Relaxed surfaces of BaTb2O4 (C2/m)

Miller indices refer to the conventional cell with roughly a = 61.4 Å, b = 3.5 Å, c = 10.5 Å, beta = 98.1°. A slab's termination, or an adsorbate's site, needn't be the most stable one. Unless it was free, the lattice is the bulk crystal's, which may come from another functional.

A (513) slab (50 Ba, 200 O and 100 Tb atoms), relaxed in r2SCAN with the first 136 atoms held:
350
Lattice="14.8262 0 0 3.0903 31.7747 0 0 0 27.5473" pbc="T T F"
Tb 1.536 4.156 11.589
O 2.559 26.101 11.598
Tb 7.659 0.548 11.723
O 9.911 1.138 11.674
O 7.024 2.736 11.726
Tb 10.263 16.808 11.652
O 16.681 20.229 11.655
O 8.014 24.619 11.682
O 3.598 31.217 11.659
O 5.38 0.088 11.784
O 14.03 4.525 11.846
O 6.269 5.684 11.835
Tb 1.613 13.191 11.839
O 12.768 25.578 11.777
Tb 15.2 25.933 11.845
Ba 10.152 26 11.754
Ba 2.782 0.885 11.894
Ba 12.709 9.847 12.087
Tb 6.442 22.876 12.089
Tb 16.935 29.401 12.132
O 9.231 5.12 12.176
O 1.482 6.33 12.193
O 10.121 10.729 12.233
O 8.498 8.068 12.308
O 5.576 9.626 12.311
Tb 7.812 10.263 12.26
O 14.915 11.424 12.29
O 6.216 15.961 12.329
Tb 12.642 19.399 12.344
O 15.042 28.148 12.354
Tb 13.992 6.69 12.465
O 4.785 21.44 12.502
Ba 4.067 7.127 12.555
Ba 13.9 16.017 12.628
O 13.182 1.704 12.681
Tb 3.975 16.454 12.718
Tb 5.325 3.744 12.839
O 6.015 26.771 12.829
O 11.751 7.183 12.855
O 3.052 11.719 12.893
O 7.846 12.414 12.95
Tb 10.156 12.88 12.923
O 12.392 13.517 12.872
O 9.469 15.076 12.875
O 1.659 16.813 12.99
O 8.736 18.024 13.007
Tb 11.526 0.268 13.094
Ba 5.258 13.296 13.097
Tb 4.122 25.517 13.051
Tb 1.528 9.953 13.344
O 11.698 17.46 13.348
O 3.937 18.619 13.337
Ba 15.185 22.258 13.289
Tb 5.858 28.985 13.339
O 12.587 23.055 13.4
Ba 10.906 28.918 13.429
O 8.29 29.34 13.406
O 1.286 2.915 13.528
Tb 7.705 6.335 13.532
O 10.943 20.407 13.457
O 8.056 22.006 13.509
Tb 10.309 22.596 13.461
O 2.634 23.701 13.524
O 13.043 30.299 13.501
Tb 16.431 18.988 13.595
O 3.673 28.817 13.586
O 14.679 8.483 13.727
Ba 6.531 19.426 13.712
Ba 8.969 2.998 13.836
O 15.648 13.941 13.82
O 7.444 0.418 14.038
Tb 13.896 3.436 13.953
Tb 7.796 16.089 14.016
O 14.215 19.51 14.019
O 5.548 23.9 14.046
O 14.918 25.382 13.962
O 15.957 30.498 14.023
O 4.557 2.017 14.091
O 10.301 24.859 14.141
Ba 7.685 25.281 14.118
O 6.004 31.144 14.148
Tb 8.282 31.603 14.087
O 11.563 3.805 14.21
O 3.802 4.964 14.199
Tb 13.972 12.472 14.203
Tb 12.733 25.214 14.209
Ba 0.316 0.166 14.258
O 6.765 4.4 14.54
Ba 10.242 9.128 14.451
Tb 3.975 22.157 14.453
Tb 14.469 28.682 14.496
O 13.841 5.611 14.557
Tb 5.345 9.544 14.624
O 7.655 10.01 14.597
O 6.031 7.348 14.672
O 3.109 8.907 14.675
O 12.448 10.705 14.654
O 3.75 15.242 14.693
Tb 10.175 18.68 14.709
O 12.576 27.428 14.718
Tb 11.525 5.971 14.829
Ba 1.6 6.408 14.919
O 2.318 20.72 14.866
O 10.716 0.985 15.045
Ba 11.433 15.297 14.992
Tb 16.334 15.735 15.082
Tb 2.858 3.025 15.203
O 9.284 6.463 15.219
O 9.925 12.798 15.236
O 7.003 14.357 15.239
O 3.548 26.051 15.193
O 15.411 11 15.257
O 5.379 11.695 15.314
Tb 7.689 12.161 15.287
O 14.019 16.094 15.354
O 6.269 17.305 15.371
Tb 16.482 24.798 15.415
Ba 2.791 12.577 15.461
Tb 12.149 31.323 15.458
Tb 13.888 9.233 15.708
O 9.232 16.741 15.712
O 16.296 17.9 15.701
Ba 12.718 21.539 15.653
Tb 3.391 28.266 15.703
O 8.476 19.688 15.821
Tb 7.842 21.876 15.825
O 10.12 22.336 15.764
Ba 8.439 28.199 15.793
O 5.823 28.621 15.77
O 13.645 2.195 15.892
Tb 5.238 5.616 15.896
O 5.589 21.287 15.873
O 14.993 22.982 15.888
O 16.032 28.098 15.95
O 10.576 29.58 15.865
Tb 13.964 18.269 15.959
Ba 3.865 17.402 7.953
O 3.371 2.808 8.072
Tb 8.597 18.002 8.127
Tb 10.051 5.257 8.218
Ba 10.583 14.195 8.244
O 6.545 18.282 8.224
O 12.974 13.717 8.291
O 11.018 28.149 8.292
O 15.049 8.404 8.4
Tb 15.024 14.528 8.353
O 2.502 15.096 8.374
Ba 5.111 24.279 8.424
Tb 1.726 1.499 8.491
O 8.867 12.258 8.46
O 14.525 16.48 8.458
O 13.49 19.469 8.48
Tb 9.113 27.059 8.542
Ba 15.858 30.354 8.469
O 8.921 19.948 8.613
O 2.662 24.647 8.676
Ba 12.674 26.194 8.74
O 3.141 31.69 8.699
O 11.997 5.914 8.789
Ba 11.872 21.085 8.836
O 7.535 25.354 8.789
Tb 10.976 30.315 8.85
O 13.32 30.927 8.763
Tb 12.94 7.978 8.933
Tb 6.829 11.259 8.88
O 13.083 23.651 8.885
Tb 15.32 23.918 8.927
O 8.832 30.416 8.857
Ba 14.039 4.239 9.033
O 6.056 4.538 9.03
O 15.992 21.949 9.013
Ba 5.354 1.354 9.085
O 5.224 9.854 9.078
Tb 6.543 20.441 9.149
O 5.769 15.326 9.186
O 2.333 18.876 9.219
O 4.874 26.825 9.215
O 9.619 3.544 9.272
Tb 3.891 4.649 9.258
O 10.292 25.469 9.287
Tb 12.925 17.578 9.432
O 2.881 0.079 9.45
O 7.932 0.769 9.464
Tb 10.143 1.251 9.504
O 12.325 2.08 9.546
O 1.446 5.161 9.526
O 8.85 6.332 9.466
Tb 4.018 13.999 9.541
O 4.59 21.15 9.456
O 15.173 26.355 9.505
Ba 15.27 10.711 9.58
Tb 2.693 26.675 9.553
Ba 6.277 7.632 9.762
Tb 15.334 20.09 9.75
Tb 8.821 23.804 9.83
O 3.774 6.821 9.877
O 11.104 8.746 9.906
Tb 10.242 10.946 9.915
O 8.675 16.764 9.854
O 17.431 28.942 9.917
Tb 4.489 30.155 9.884
Tb 1.597 7.364 10.003
O 12.561 11.276 9.988
O 2.611 12.184 9.956
O 8.085 10.085 10.079
O 7.441 22.171 10.143
O 0.812 2.36 10.239
O 5.701 12.429 10.338
O 11.846 15.733 10.4
Ba 16.388 16.777 10.351
Tb 6.364 17.081 10.404
Tb 7.669 4.424 10.477
O 14.878 14.182 10.51
O 8.489 27.579 10.482
O 10.409 13.113 10.613
Tb 12.695 13.425 10.586
Ba 7.826 14.074 10.616
O 11.211 18.713 10.636
Tb 13.89 0.966 10.702
O 13.993 7.88 10.704
O 4.213 17.446 10.657
Tb 6.456 26.423 10.657
Tb 4.032 10.618 10.831
Ba 2.939 22.851 10.829
Tb 8.284 29.812 10.892
O 6.472 19.314 10.957
Tb 3.901 19.653 11.032
Ba 13.451 29.401 10.968
O 10.785 30.046 11.041
O 14.157 18.113 11.09
O 13.377 21.139 11.067
O 10.494 22.888 11.138
Tb 12.793 23.34 11.124
O 15.086 23.795 11.108
O 5.17 24.48 11.095
O 15.512 30.986 11.054
O 3.695 3.605 11.207
Tb 10.07 7.212 11.208
O 2.252 9.262 11.193
O 6.109 29.353 11.153
Ba 9.154 20.188 11.316
Ba 11.475 3.746 11.531
O 3.35 14.624 11.499
O 12.151 7.8 16.048
Ba 4.025 18.679 16.017
Ba 6.346 2.236 16.232
Tb 5.431 15.212 16.339
O 11.805 18.819 16.34
O 13.249 13.163 16.354
O 12.482 24.846 16.394
O 3.505 30.404 16.439
Tb 5.798 30.859 16.423
O 8.097 31.312 16.41
O 2.124 1.285 16.48
Tb 11.599 2.771 16.515
O 1.343 4.311 16.458
O 3.079 23.213 16.493
O 7.805 24.153 16.506
O 13.421 29.719 16.452
O 9.028 3.11 16.59
Ba 5.14 24.798 16.579
Tb 11.469 11.807 16.716
Tb 10.307 24.387 16.655
Ba 15.651 31.348 16.718
O 1.507 14.544 16.843
Tb 16.437 21.458 16.845
O 4.289 3.712 16.912
O 11.287 4.978 16.89
Ba 7.675 8.35 16.931
O 5.091 9.312 16.934
Tb 12.135 27.777 16.89
O 15.449 8.243 17.037
Tb 2.805 8.999 16.961
Tb 9.137 5.344 17.143
O 3.654 6.691 17.147
Tb 7.831 18.001 17.07
O 10.102 26.62 17.066
Ba 13.939 5.648 17.196
O 9.799 9.995 17.21
O 14.688 20.065 17.309
O 8.059 0.253 17.404
O 7.415 12.34 17.468
Tb 13.904 15.06 17.544
O 12.889 10.241 17.591
O 2.939 11.148 17.559
Tb 5.258 11.479 17.632
O 4.397 13.678 17.642
O 15.986 25.257 17.63
O 6.825 5.66 17.694
O 11.726 15.603 17.67
Tb 14.101 24.044 17.663
Tb 9.769 30.395 17.717
Tb 14.993 2.334 17.797
Ba 9.224 14.793 17.785
Tb 11.482 8.425 18.006
Ba 15.057 11.714 17.967
O 14.055 17.263 18.021
O 3.176 20.345 18.002
Tb 5.358 21.173 18.043
Tb 15.898 27.524 17.994
O 3.417 27.844 18.042
O 10.911 1.274 18.091
Tb 2.575 4.846 18.115
O 6.651 16.093 18.081
O 7.569 21.655 18.083
O 12.62 22.345 18.097
O 13.167 3.548 18.328
Tb 11.61 17.775 18.289
O 5.881 18.88 18.275
O 13.717 27.374 18.332
O 8.299 28.73 18.26
Tb 8.957 1.983 18.398
O 9.731 7.098 18.361
O 14.334 0.475 18.534
O 10.276 12.57 18.47
O 9.445 17.886 18.517
Ba 16.288 18.185 18.514
Ba 10.146 21.071 18.462
Tb 2.561 14.446 18.614
Tb 3.271 30.281 18.621
Ba 3.628 1.34 18.711
Tb 8.672 11.166 18.668
O 9.758 23.783 18.691
Tb 7.615 23.884 18.698
O 5.508 30.548 18.663
O 3.504 16.51 18.758
O 15.45 22.509 18.848
O 5.27 23.272 18.785
Ba 5.917 28.005 18.808
O 11.056 28.845 18.758
O 6.579 2.476 18.935
O 15.929 29.552 18.871
Tb 9.478 27.14 19.005
O 2.01 2.955 19.067
O 0.975 5.944 19.089
O 6.634 10.167 19.087
O 15.277 14.021 19.147
Tb 13.775 20.925 19.056
Ba 2.733 23.845 19.079
Ba 13.48 29.92 19.123
O 12.999 7.328 19.173
Tb 15.302 7.897 19.194
O 8.955 4.142 19.323
Ba 4.917 8.229 19.303
O 2.527 8.708 19.256
Tb 5.45 17.168 19.329
O 7.573 26.05 19.255
Tb 6.903 4.422 19.421
O 12.13 19.616 19.476
Ba 11.636 5.022 19.594

A (31-2) slab (40 Ba, 160 O and 80 Tb atoms), relaxed in r2SCAN with the first 112 atoms held:
280
Lattice="12.604 0 0 6.0831 30.4614 0 0 0 28.7034" pbc="T T F"
O 10.753 3.373 12.101
O 9.467 22.248 12.134
Tb 15.838 22.708 12.15
O 7.809 3.04 12.261
Ba 5.731 13.485 12.306
Tb 9.512 20.003 12.308
Tb 7.267 28.791 12.348
O 13.568 28.48 12.367
O 11.669 7.269 12.462
Ba 12.039 11.024 12.468
Tb 15.815 16.651 12.524
Tb 13.577 26.121 12.524
O 5.341 5.033 12.589
O 2.429 6.585 12.648
O 3.171 14.395 12.642
O 8.706 5.876 12.677
Tb 9.536 13.979 12.71
Tb 7.208 22.713 12.698
Ba 10.974 28.9 12.712
O 9.481 10.184 12.917
Tb 3.23 10.58 12.926
Tb 13.523 20.068 12.877
O 7.272 20.464 12.886
Ba 5.778 1.748 13.091
Tb 9.545 7.935 13.104
Tb 7.217 16.669 13.092
O 8.047 24.772 13.126
O 13.582 16.253 13.161
O 14.323 24.063 13.154
O 11.411 25.614 13.214
Tb 3.176 4.526 13.278
Tb 13.541 13.997 13.279
Ba 4.714 19.623 13.335
O 5.084 23.378 13.341
O 3.185 2.168 13.436
Tb 9.485 1.856 13.455
Tb 7.24 10.645 13.495
Ba 11.021 17.163 13.497
O 8.944 27.607 13.542
Tb 13.518 7.94 13.653
O 7.285 8.4 13.669
O 6 27.275 13.701
O 0.979 4.146 13.939
Tb 7.241 4.696 13.877
O 14.349 11.949 13.949
O 8.048 12.758 13.898
O 15.212 21.255 13.927
Tb 0.807 1.842 13.973
O 11.395 13.447 13.984
O 12.211 21.701 13.998
O 16.098 29.035 14.018
Ba 4.717 7.545 14.113
O 5.088 11.271 14.12
O 7.076 30.05 14.241
Ba 11.011 4.964 14.273
O 8.91 15.642 14.287
O 5.908 15.192 14.416
Ba 16.411 25.87 14.431
O 7.742 0.784 14.463
O 9.73 19.563 14.583
Ba 10.101 23.289 14.591
O 11.324 1.799 14.685
O 2.607 9.133 14.705
O 16.027 17.387 14.719
Tb 14.011 28.991 14.731
O 12.21 9.579 14.776
O 6.77 18.076 14.806
O 13.073 18.885 14.754
Tb 7.577 26.138 14.826
O 13.839 26.688 14.764
O 8.818 3.559 15.002
O 7.533 22.434 15.035
Tb 13.904 22.894 15.051
O 5.874 3.226 15.161
Ba 3.797 13.671 15.207
Tb 7.578 20.189 15.209
Tb 17.937 28.978 15.249
O 11.633 28.666 15.268
O 9.734 7.456 15.363
Ba 10.104 11.21 15.368
Tb 13.881 16.837 15.424
Tb 11.642 26.307 15.425
O 3.407 5.219 15.489
O 13.099 6.771 15.549
O 13.84 14.581 15.542
O 6.771 6.062 15.578
Tb 7.601 14.165 15.611
Tb 5.273 22.899 15.599
Ba 9.04 29.086 15.613
O 7.546 10.37 15.818
Tb 13.899 10.766 15.827
Tb 11.588 20.254 15.778
O 5.337 20.65 15.786
Ba 3.844 1.934 15.992
Tb 7.611 8.121 16.005
Tb 5.282 16.855 15.993
O 6.112 24.958 16.026
O 11.647 16.439 16.062
O 12.389 24.249 16.055
O 9.477 25.801 16.115
Tb 1.241 4.713 16.179
Tb 11.607 14.183 16.18
Ba 15.384 19.81 16.236
O 15.754 23.564 16.242
O 1.25 2.354 16.336
Tb 7.551 2.043 16.356
Tb 5.306 10.831 16.396
Ba 9.087 17.349 16.397
O 7.009 27.794 16.443
Tb 11.584 8.126 16.553
O 5.351 8.586 16.57
O 16.669 27.461 16.602
Ba 7.302 26.023 7.703
O 9.792 26.785 8.023
O 7.232 28.311 8.19
O 16.146 21.463 8.372
Ba 13.801 22.125 8.413
O 11.63 0.324 8.837
O 9.796 14.703 8.828
O 17.674 26.236 8.827
Tb 17.794 28.737 8.947
O 13.535 19.652 9.002
O 3.518 9.363 9.185
Ba 7.515 13.872 9.194
O 10.917 17.734 9.231
O 4.595 18.518 9.193
O 11.335 22.119 9.187
Tb 11.272 25.817 9.18
Ba 13.793 10.133 9.282
O 7.222 16.668 9.271
Tb 5.02 22.529 9.443
Tb 8.992 28.361 9.446
O 9.737 2.807 9.53
Tb 11.359 19.802 9.507
O 15.522 28.234 9.556
Ba 7.555 2.057 9.713
O 13.539 7.654 9.729
O 5.014 14.199 9.735
Tb 5.065 16.487 9.73
Tb 15.644 26.003 9.724
O 7.151 4.594 9.935
Tb 15.63 19.803 9.869
Ba 13.224 28.744 9.854
O 10.944 5.676 9.969
O 4.556 6.399 9.967
O 11.323 10.045 10.032
Tb 11.328 13.818 9.992
O 9.176 20.353 10.047
Tb 9.248 22.53 9.979
O 13.39 25.956 9.959
Tb 9.315 16.548 10.056
Tb 5.03 10.367 10.241
Ba 6.844 19.216 10.219
Tb 11.41 7.704 10.297
O 15.452 16.019 10.341
O 7.081 23.087 10.289
O 16.33 23.94 10.316
Ba 13.14 17.141 10.387
O 10.155 24.553 10.394
Tb 11.197 1.573 10.494
Tb 5.013 4.39 10.476
Tb 2.936 13.833 10.528
O 4.995 1.962 10.639
Tb 2.962 7.674 10.64
O 10.912 27.454 10.558
Tb 9.244 10.436 10.741
Tb 9.321 4.529 10.841
O 9.174 8.271 10.844
O 7.982 27.053 10.813
Ba 6.852 7.101 10.944
O 13.37 13.366 10.936
O 4.615 21.157 11.037
O 2.862 3.891 11.125
O 7.074 11.046 11.067
O 3.787 11.822 11.127
O 10.048 12.549 11.057
O 14.161 21.613 11.128
O 18.072 28.663 11.107
Tb 2.81 1.692 11.235
Ba 12.978 4.766 11.171
O 8.977 29.834 11.188
O 10.926 15.385 11.403
Ba 5.857 25.702 11.43
O 9.603 0.502 11.584
O 7.839 14.91 11.585
O 0.655 1.7 11.722
O 11.654 19.485 11.697
Ba 12.15 23.031 11.7
O 4.606 9.021 11.843
O 15.032 18.71 11.845
O 15.761 26.461 11.846
O 5.336 17.135 11.866
O 8.756 17.883 11.905
Tb 16.014 28.811 11.88
O 14.131 9.5 11.963
Tb 9.505 25.936 12.018
Tb 5.313 4.898 16.685
O 13.291 21.334 16.74
Tb 11.408 2.023 16.823
O 6.063 12.951 16.799
O 9.482 13.698 16.838
O 11.661 4.373 16.858
O 12.39 12.124 16.859
O 10.212 21.812 16.86
Ba 2.669 7.803 17.004
O 3.164 11.349 17.007
O 14.163 29.134 16.981
O 6.979 15.924 17.119
O 17.819 30.332 17.12
Ba 8.961 5.132 17.273
O 3.892 15.448 17.301
O 5.841 1 17.515
Ba 14.444 26.068 17.533
Tb 12.008 29.142 17.468
O 9.351 2.171 17.597
O 13.262 9.221 17.575
O 4.77 18.284 17.647
O 11.031 19.012 17.576
O 7.745 19.787 17.637
O 11.957 26.943 17.579
O 10.203 9.677 17.666
O 14.052 17.467 17.767
Ba 7.966 23.733 17.759
O 6.836 3.781 17.891
O 5.644 22.563 17.86
Tb 5.497 26.305 17.863
Tb 5.574 20.398 17.962
O 3.906 3.38 18.145
Tb 11.856 23.16 18.063
O 9.823 28.872 18.064
Tb 11.882 17.001 18.175
Tb 9.806 26.444 18.228
Tb 16.225 29.261 18.209
O 4.663 6.281 18.309
Ba 14.282 13.693 18.317
O 11.092 6.894 18.387
O 7.737 7.746 18.415
O 11.97 14.815 18.363
Tb 16.012 23.13 18.406
Ba 7.974 11.618 18.485
Tb 9.788 20.466 18.463
Tb 5.504 14.286 18.647
O 1.428 4.878 18.744
Tb 5.571 8.304 18.724
O 5.642 10.481 18.657
Tb 3.49 17.016 18.712
O 16.099 20.789 18.672
O 10.262 24.435 18.736
O 16.478 25.157 18.734
Ba 1.594 2.09 18.85
Tb 11.792 11.031 18.834
O 7.668 26.24 18.769
Tb 11.778 4.831 18.98
Tb 9.753 14.346 18.973
O 9.804 16.634 18.969
O 13.883 23.18 18.975
Ba 7.263 28.777 18.99
O 11.9 2.6 19.148
Tb 3.459 11.032 19.196
O 17.685 28.027 19.173
Tb 5.826 2.473 19.257
Tb 9.798 8.305 19.26
O 7.596 14.166 19.432
Ba 13.629 20.701 19.421
Tb 3.546 5.017 19.523
O 3.484 8.715 19.517
O 10.223 12.316 19.51
O 3.901 13.099 19.472
Ba 7.303 16.962 19.51
O 11.3 21.471 19.518
O 13.887 11.182 19.701
Tb 9.628 2.097 19.756
O 9.709 0.048 19.866
O 9.748 4.598 19.877
O 5.022 16.131 19.876
Ba 13.621 8.709 20.29
O 11.276 9.371 20.332
O 7.586 2.522 20.513
O 5.026 4.049 20.681
Ba 7.516 4.811 21.001

A (712) slab (40 Ba, 160 O and 80 Tb atoms), relaxed in r2SCAN with the first 118 atoms held:
280
Lattice="12.604 0 0 3.1515 32.8998 0 0 0 27.8816" pbc="T T F"
O 9.714 0.401 11.724
O 8.91 12.79 11.733
O 3.654 21.959 11.743
O 7.8 3.856 11.775
Tb 3.372 0.923 11.911
O 0.673 5.651 11.924
Tb 9.512 17.577 11.879
O 9.981 22.608 12.03
O 7.363 27.153 12.025
Tb 2.907 24.084 12.085
O 10.276 6.02 12.185
O 3.153 7.828 12.342
Tb 7.601 10.88 12.27
Ba 7.142 0.988 12.384
O 1.236 11.284 12.392
Tb 13.523 17.384 12.418
O 5.157 31.937 12.416
O 8.101 32.306 12.419
O 12.414 8.512 12.487
O 13.346 23.326 12.48
Tb 5.676 4.17 12.645
Ba 4.714 16.783 12.634
O 7.272 17.736 12.601
Tb 5.276 26.8 12.645
Ba 3.126 30.411 12.591
O 9.467 19.668 12.712
Ba 12.035 20.631 12.691
O 10.945 27.966 12.672
O 6.114 9.261 12.798
Tb 11.607 10.646 12.789
O 3.423 14.166 12.89
Tb 3.234 20.074 12.93
O 2.898 26.271 12.983
Tb 6.834 30.348 12.966
Tb 9.649 3.933 13.14
Tb 9.202 26.559 13.103
O 13.137 30.636 13.086
O 9.46 9.841 13.179
Tb 13.881 13.361 13.281
O 6.77 14.746 13.271
Ba 0.848 3.376 13.378
O 3.416 4.338 13.357
Ba 8.17 7.224 13.436
Tb 7.208 19.837 13.424
O 5.09 28.941 13.398
Tb 10.759 30.107 13.425
O 5.612 6.271 13.469
Ba 12.909 26.496 13.478
O 12.142 0.681 13.589
O 13.073 15.495 13.582
O 7.934 24.601 13.65
Tb 11.965 6.623 13.651
O 11.647 12.723 13.677
O 9.73 16.178 13.727
Ba 5.742 23.019 13.685
O 10.878 24.97 13.653
Tb 5.282 13.126 13.799
O 2.608 17.987 13.884
O 2.903 1.399 14.04
O 8.673 29.754 14.045
Tb 13.128 32.822 13.985
O 12.211 18.355 14.145
Tb 3.372 6.43 14.19
Tb 9.512 23.084 14.158
O 9.23 2.048 14.327
O 3.974 11.217 14.336
O 5.084 20.151 14.294
O 3.17 23.606 14.345
Ba 1.862 9.504 14.376
O 6.975 11.678 14.419
Ba 9.087 13.392 14.38
O 14.323 20.847 14.428
O 10.931 32.19 14.41
O 5.865 2.744 14.461
O 11.343 4.54 14.61
Tb 7.578 16.465 14.565
Tb 4.589 32.711 14.597
O 8.047 21.497 14.715
O 5.428 26.041 14.71
Tb 13.577 22.973 14.771
O 8.341 4.908 14.871
O 1.219 6.717 15.028
Tb 5.667 9.769 14.956
O 11.906 10.173 15.078
Tb 11.588 16.273 15.104
O 3.222 30.825 15.102
O 6.166 31.194 15.105
Ba 8.359 32.776 15.07
O 10.48 7.401 15.173
O 11.411 22.214 15.166
Tb 3.742 3.058 15.331
Ba 2.78 15.671 15.319
O 5.337 16.624 15.286
Tb 3.341 25.688 15.331
Ba 13.796 29.299 15.277
O 7.533 18.557 15.398
Ba 10.101 19.52 15.377
O 9.01 26.854 15.357
O 4.179 8.149 15.484
Tb 9.673 9.534 15.474
O 1.489 13.054 15.576
Tb 13.904 18.962 15.616
O 13.568 25.159 15.669
Tb 4.899 29.236 15.652
Tb 7.715 2.821 15.825
Tb 7.267 25.447 15.789
O 11.202 29.524 15.772
O 7.526 8.729 15.865
O 1.482 3.227 16.043
Tb 11.946 12.249 15.966
O 4.836 13.634 15.957
Ba 11.518 2.264 16.064
Ba 6.235 6.112 16.121
Tb 5.273 18.725 16.11
O 3.156 27.83 16.084
Tb 8.825 28.996 16.11
O 3.677 5.16 16.154
Ba 10.974 25.384 16.164
O 10.763 16.706 7.983
O 7.127 6.788 8.061
Ba 9.378 26.148 8.142
Tb 10.804 22.162 8.236
O 11.789 26.824 8.384
Tb 9.3 15.223 8.586
O 13.437 18.075 8.615
O 6.865 3.276 8.738
Ba 12.994 15.551 8.804
Ba 5.577 11.896 9.028
O 7.875 13.466 8.974
O 3.305 20.542 8.976
Tb 13.174 25.387 8.971
O 7.001 26 8.993
Tb 7.075 8.594 9.07
O 9.055 22.471 9.112
O 10.837 13.946 9.172
Tb 11.35 18.401 9.182
O 12.05 23.587 9.17
Tb 5.415 1.846 9.28
O 5.582 23.149 9.312
O 9.547 4.771 9.398
O 9.222 28.312 9.356
Tb 4.954 25.175 9.487
Ba 9.024 2.399 9.629
Tb 7.366 5.31 9.57
O 11.385 20.697 9.557
O 3.946 0.082 9.694
O 12.136 7.095 9.729
O 3.191 12.559 9.66
O 2.675 25.029 9.704
Ba 5.037 31.617 9.732
Tb 9.569 12.11 9.789
Tb 2.64 18.564 9.767
O 6.823 0.418 9.853
O 5.233 9.209 9.868
O 8.28 10.349 9.935
Ba 14.057 21.756 9.914
Ba 6.662 17.827 10.04
O 9.132 18.812 9.964
O 1.814 9.698 10.072
Tb 7.134 27.959 10.088
Tb 13.606 11.64 10.22
Tb 5.014 21.282 10.187
O 13.086 29.098 10.347
O 5.349 15.403 10.409
O 4.883 27.445 10.371
Tb 11.197 27.893 10.389
Tb 8.748 31.485 10.407
Tb 11.361 5.191 10.504
O 11.414 11.088 10.542
O 8.656 15.912 10.507
O 15.083 31.887 10.513
Ba 10.22 8.408 10.595
Ba 15.011 27.562 10.626
Tb 3.26 14.453 10.748
O 6.946 30.143 10.671
Ba 2.838 4.475 10.763
O 5.153 5.427 10.753
O 7.507 7.391 10.799
O 2.356 16.554 10.773
Tb 9.085 20.865 10.794
Ba 7.729 24.089 10.835
O 9.875 25.721 10.865
O 12.767 26.035 10.943
Tb 12.832 31.184 10.911
Tb 1.175 7.849 10.973
O 13.599 13.863 10.993
O 1.474 1.868 11.131
Tb 7.149 14.282 11.136
O 11.627 17.268 11.051
O 4.53 19.005 11.09
O 4.819 2.486 11.256
O 10.665 30.763 11.29
Tb 11.992 1.046 11.442
O 14.104 19.503 11.405
O 6.991 21.02 11.38
O 11.161 3.112 11.516
O 5.941 12.353 11.528
Tb 11.355 24.239 11.533
Tb 5.283 7.518 11.564
Ba 3.799 10.499 11.641
O 5.064 24.748 11.645
Ba 11.122 14.524 11.802
O 11.059 14.388 16.158
O 13.382 32.388 16.244
O 9.67 11.647 16.273
O 5.936 23.679 16.339
O 8.96 23.918 16.305
Tb 10.133 5.678 16.423
Tb 3.346 12.004 16.378
O 7.775 15.118 16.431
O 13.22 16.879 16.57
O 3.189 19.263 16.603
Tb 11.193 31.614 16.632
Ba 3.708 21.715 16.678
O 6.72 28.604 16.66
O 10.287 17.313 16.812
O 2.168 10.116 16.854
O 0.749 0.388 16.989
Tb 1.441 5.468 16.985
O 5.008 10.604 16.982
Tb 7.507 22.082 16.981
O 13.805 22.568 16.957
O 8.951 31.123 17.004
O 7.299 0.902 17.066
O 3.945 1.665 17.126
O 12.301 19.714 17.125
Tb 5.476 15.492 17.202
Tb 15.258 31.41 17.196
Ba 7.005 12.267 17.319
O 6.164 20.424 17.286
Tb 11.615 21.849 17.349
O 9.437 3.274 17.407
Ba 12.545 8.589 17.437
O 3.388 24.803 17.428
O 11.983 5.861 17.47
Tb 3.811 8.746 17.524
O 6.461 3.799 17.554
O 10.022 9.123 17.654
O 3.32 14.991 17.729
O 9.482 21.153 17.666
O 4.236 29.991 17.718
Tb 1.989 2.159 17.832
Tb 9.724 15.024 17.754
Tb 13.82 24.656 17.843
O 14.046 29.678 17.773
O 8.498 6.206 17.934
O 5.942 17.45 17.911
O 7.338 25.85 18.013
Ba 6.277 31.604 18.012
Tb 7.775 8.478 18.079
O 12.049 11.966 18.121
Tb 11.946 17.696 18.075
O 2.392 7.119 18.176
Ba 7.874 18.776 18.206
O 11.646 23.938 18.246
Tb 3.044 27.934 18.24
O 5.62 7.55 18.284
Ba 13.471 14.335 18.337
Tb 5.476 24.727 18.354
O 9.322 28.547 18.359
Tb 5.827 1.631 18.498
Tb 9.931 11.321 18.481
O 13.773 26.782 18.558
O 2.14 4.014 18.736
O 8.998 13.28 18.688
Tb 6.881 27.969 18.696
Ba 11.966 28.593 18.677
Tb 8.126 4.242 18.795
O 7.879 10.436 18.851
O 11.336 31.274 18.868
O 11.463 15.819 18.995
O 6.9 23.183 18.964
Ba 9.072 24.24 19.039
O 4.906 26.951 18.99
Ba 9.12 0.725 19.114
Ba 4.096 5.572 19.062
Tb 9.124 30.737 19.188
O 8.266 32.749 19.388
O 7.124 29.933 19.595
O 7.521 2.34 19.811
